Relaxed structures: R-3m CaCN2(01-12) on R-3m Bi2Se3(0001)

4 cells of CaCN2(01-12) on 5 of Bi2Se3(0001), with [2-1-10] along [10-10]; the film is strained by −2.1% and −3.6% in the plane and +4.2% along its normal. The learned potential PET-MAD placed the film on the substrate, for up to three pairs of terminations. DFT then relaxed up to 6 Å on each side of the interface, with the rest of the substrate held and the rest of the film rigid, and the same atoms of each slab alone.

The strained slab of R-3m CaCN2(01-12) alone (28 C, 28 Ca and 56 N atoms), relaxed in r2SCAN+rVV10:
112
Lattice="0 7.1838 0 -10.3689 -3.5919 0 0 0 33.6" pbc="T T F"
N -8.035 0.608 7.252
N -2.85 0.606 7.252
N -8.035 4.2 7.252
N -2.85 4.198 7.252
Ca -9.452 -1.189 7.818
Ca -4.268 -1.19 7.818
C -6.935 0.607 7.774
C -1.751 0.607 7.774
Ca -9.452 2.403 7.818
Ca -4.268 2.402 7.818
C -6.935 4.199 7.774
C -1.751 4.199 7.774
N -5.813 0.606 8.299
N -0.629 0.607 8.299
N -5.813 4.198 8.299
N -0.629 4.199 8.299
N -9.091 -1.187 10.178
N -3.906 -1.188 10.178
N -9.091 2.404 10.178
N -3.906 2.403 10.178
Ca -5.437 0.606 10.737
Ca -0.253 0.606 10.737
Ca -5.437 4.197 10.737
Ca -0.253 4.198 10.737
C -8.021 -1.19 10.777
C -8.021 2.402 10.777
C -2.837 2.401 10.777
C -2.837 5.993 10.777
N -6.95 -1.194 11.373
N -6.95 2.398 11.373
N -1.766 2.399 11.373
N -1.766 5.991 11.373
N -10.115 -2.945 13.135
N -10.115 0.647 13.135
N -4.93 0.647 13.135
N -4.93 4.239 13.135
C -9.064 -3.025 13.758
Ca -6.473 -1.226 13.757
C -9.064 0.567 13.758
C -3.879 0.567 13.758
Ca -6.473 2.365 13.757
Ca -1.288 2.365 13.757
C -3.879 4.158 13.758
Ca -1.288 5.957 13.757
N -8.013 0.49 14.382
N -2.829 0.49 14.382
N -8.013 4.082 14.382
N -2.829 4.082 14.382
N -6.135 -1.149 16.176
N -6.135 2.443 16.176
N -0.951 2.443 16.176
N -0.951 6.035 16.176
C -10.269 -1.229 16.798
C -5.084 -1.229 16.798
Ca -7.677 0.569 16.798
Ca -2.493 0.569 16.798
C -10.269 2.362 16.798
C -5.084 2.362 16.798
Ca -7.677 4.161 16.798
Ca -2.493 4.161 16.798
N -9.218 -1.306 17.422
N -4.034 -1.306 17.422
N -9.218 2.286 17.422
N -4.034 2.286 17.422
N -7.34 0.647 19.216
N -2.155 0.647 19.216
N -7.34 4.239 19.216
N -2.155 4.239 19.216
Ca -8.882 -1.227 19.838
Ca -3.698 -1.227 19.838
C -6.289 0.567 19.839
C -1.104 0.567 19.839
Ca -8.882 2.365 19.838
Ca -3.698 2.365 19.838
C -6.289 4.158 19.839
C -1.104 4.158 19.839
N -5.238 0.49 20.463
N -0.054 0.49 20.463
N -5.238 4.082 20.463
N -0.054 4.082 20.463
N -8.402 -1.261 22.233
N -8.402 2.331 22.233
N -3.218 2.331 22.233
N -3.218 5.923 22.233
C -7.334 -1.265 22.829
C -7.334 2.327 22.829
C -2.15 2.327 22.829
C -2.15 5.919 22.829
Ca -9.921 -3.06 22.871
Ca -9.921 0.532 22.871
Ca -4.736 0.532 22.871
Ca -4.736 4.124 22.871
N -6.268 -1.263 23.428
N -6.268 2.328 23.428
N -1.084 2.329 23.428
N -1.084 5.92 23.428
N -9.529 -3.058 25.323
N -9.529 0.534 25.323
N -4.344 0.534 25.323
N -4.344 4.126 25.323
Ca -5.895 -1.26 25.791
Ca -5.895 2.332 25.791
Ca -0.71 2.332 25.791
Ca -0.71 5.923 25.791
C -8.413 0.534 25.86
C -3.228 0.534 25.86
C -8.413 4.126 25.86
C -3.228 4.126 25.86
N -7.316 0.536 26.381
N -2.131 0.536 26.381
N -7.316 4.128 26.381
N -2.131 4.128 26.381
